Relaxed structures: Fm-3m BaS(100) on Fm-3m SrSe(100)

5 cells of BaS(100) on 5 of SrSe(100), with [03-1] along [01-3]; the film is strained by −2.1% and −2.1% in the plane and +1.0% along its normal. The learned potential PET-MAD placed the film on the substrate, for up to three pairs of terminations. DFT then relaxed up to 6 Å on each side of the interface, with the rest of the substrate held and the rest of the film rigid, and the same atoms of each slab alone.

The interface (30 Ba, 30 S, 30 Se and 30 Sr atoms), relaxed in r2SCAN+rVV10:
120
Lattice="4.4203 8.8405 0 -8.8405 4.4203 0 0 0 50.4" pbc="T T F"
Se 0.001 0.004 7.654
Sr -2.209 2.214 7.735
Se -4.42 4.425 7.654
Se 0.001 4.425 7.654
Sr -6.629 6.634 7.735
Sr -2.209 6.634 7.735
Sr 2.212 6.634 7.735
Se -4.42 8.845 7.654
Se 0.001 8.845 7.654
Sr -2.209 11.054 7.735
Se -2.21 2.214 10.798
Sr -8.835 4.425 10.773
Sr -4.415 4.425 10.773
Sr 0.005 4.425 10.773
Se -6.63 6.634 10.798
Se -2.21 6.634 10.798
Se 2.211 6.634 10.798
Sr -4.415 8.845 10.773
Sr 0.005 8.845 10.773
Se -2.21 11.054 10.798
Se 0 0 13.909
Sr -2.21 2.21 13.909
Se -4.42 4.42 13.909
Se 0 4.42 13.909
Sr -6.63 6.63 13.909
Sr -2.21 6.63 13.909
Sr 2.21 6.63 13.909
Se -4.42 8.841 13.909
Se 0 8.841 13.909
Sr -2.21 11.051 13.909
Sr 0 0 17.034
Se -2.21 2.21 17.034
Sr -4.42 4.42 17.034
Sr 0 4.42 17.034
Se -6.63 6.63 17.034
Se -2.21 6.63 17.034
Se 2.21 6.63 17.034
Sr -4.42 8.841 17.034
Sr 0 8.841 17.034
Se -2.21 11.051 17.034
Se -4.417 8.842 20.107
Sr -2.192 11.072 20.142
Sr -2.19 2.217 20.193
Se -4.429 4.431 20.172
Se 0.013 4.432 20.169
Sr -6.664 6.619 20.164
Sr -2.195 6.588 20.151
Sr 2.19 6.645 20.157
Se -0.022 8.844 20.157
Se -4.423 13.239 20.17
Sr -4.392 8.832 23.045
Sr -0.065 8.858 23.201
Se -2.18 2.202 23.282
Sr 0.062 4.445 23.335
Sr -4.462 4.489 23.27
Se -2.238 6.586 23.275
Se -6.676 6.665 23.29
Se 2.195 6.656 23.288
Se -2.181 11.054 23.272
Sr -4.441 13.167 23.278
S 0.816 4.817 26.578
S -4.429 11.982 26.616
Ba 0.419 1.786 26.679
Ba -2.238 5.309 26.693
S -5.266 5.667 26.668
Ba 1.365 7.925 26.721
S -1.751 8.405 26.688
Ba -1.359 11.432 26.713
Ba -4.912 8.805 26.78
S -2.7 2.178 26.915
S -4.891 8.832 29.844
S 0.447 1.762 29.869
Ba -2.675 2.199 29.935
Ba 0.846 4.84 29.875
S -2.22 5.312 29.895
Ba -5.309 5.704 29.869
S 1.318 7.913 29.889
Ba -1.766 8.389 29.873
S -1.371 11.477 29.92
Ba -4.434 11.945 29.87
Ba 0.421 1.757 33.116
S -2.673 2.199 33.116
S 0.864 4.851 33.116
Ba -2.231 5.293 33.116
S -5.325 5.735 33.116
Ba 1.306 7.945 33.116
S -1.789 8.387 33.116
Ba -4.883 8.829 33.116
Ba -1.347 11.482 33.116
S -4.441 11.924 33.116
S 0.421 1.757 36.342
Ba -2.673 2.199 36.342
Ba 0.864 4.851 36.342
S -2.231 5.293 36.342
Ba -5.325 5.735 36.342
S 1.306 7.945 36.342
Ba -1.789 8.387 36.342
S -4.883 8.829 36.342
S -1.347 11.482 36.342
Ba -4.441 11.924 36.342
Ba 0.426 1.759 39.572
S -2.669 2.202 39.58
S 0.867 4.854 39.58
Ba -2.226 5.295 39.572
S -5.321 5.738 39.58
Ba 1.31 7.947 39.572
S -1.785 8.39 39.58
Ba -4.879 8.831 39.572
Ba -1.342 11.483 39.572
S -4.437 11.926 39.58
S 0.428 1.754 42.728
Ba -2.668 2.195 42.746
Ba 0.868 4.847 42.746
S -2.225 5.291 42.728
Ba -5.32 5.731 42.746
S 1.312 7.943 42.728
Ba -1.784 8.383 42.746
S -4.877 8.827 42.728
S -1.341 11.479 42.728
Ba -4.436 11.919 42.746

The strained slab of Fm-3m BaS(100) alone (30 Ba and 30 S atoms), relaxed in r2SCAN+rVV10:
60
Lattice="4.4203 8.8405 0 -8.8405 4.4203 0 0 0 30.24" pbc="T T F"
Ba 0.427 1.753 7.103
S -2.666 2.197 7.122
S 0.871 4.85 7.122
Ba -2.225 5.289 7.103
S -5.318 5.734 7.122
Ba 1.311 7.941 7.103
S -1.781 8.386 7.122
Ba -4.877 8.825 7.103
Ba -1.341 11.478 7.103
S -4.434 11.922 7.122
S 0.422 1.758 10.268
Ba -2.671 2.199 10.277
Ba 0.865 4.851 10.277
S -2.23 5.295 10.268
Ba -5.324 5.735 10.277
S 1.306 7.947 10.268
Ba -1.787 8.387 10.277
S -4.882 8.831 10.268
S -1.346 11.483 10.268
Ba -4.44 11.923 10.277
Ba 0.421 1.757 13.506
S -2.673 2.199 13.506
S 0.864 4.851 13.506
Ba -2.231 5.293 13.506
S -5.325 5.735 13.506
Ba 1.306 7.945 13.506
S -1.789 8.387 13.506
Ba -4.883 8.829 13.506
Ba -1.347 11.482 13.506
S -4.441 11.924 13.506
S 0.421 1.757 16.732
Ba -2.673 2.199 16.732
Ba 0.864 4.851 16.732
S -2.231 5.293 16.732
Ba -5.325 5.735 16.732
S 1.306 7.945 16.732
Ba -1.789 8.387 16.732
S -4.883 8.829 16.732
S -1.347 11.482 16.732
Ba -4.441 11.924 16.732
Ba 0.426 1.759 19.962
S -2.669 2.202 19.971
S 0.867 4.854 19.971
Ba -2.226 5.295 19.962
S -5.321 5.738 19.971
Ba 1.31 7.947 19.962
S -1.785 8.39 19.971
Ba -4.879 8.831 19.962
Ba -1.342 11.483 19.962
S -4.437 11.926 19.971
S 0.428 1.754 23.119
Ba -2.668 2.195 23.137
Ba 0.868 4.847 23.137
S -2.225 5.291 23.119
Ba -5.32 5.731 23.137
S 1.312 7.943 23.119
Ba -1.784 8.383 23.137
S -4.877 8.827 23.119
S -1.341 11.479 23.119
Ba -4.436 11.919 23.137
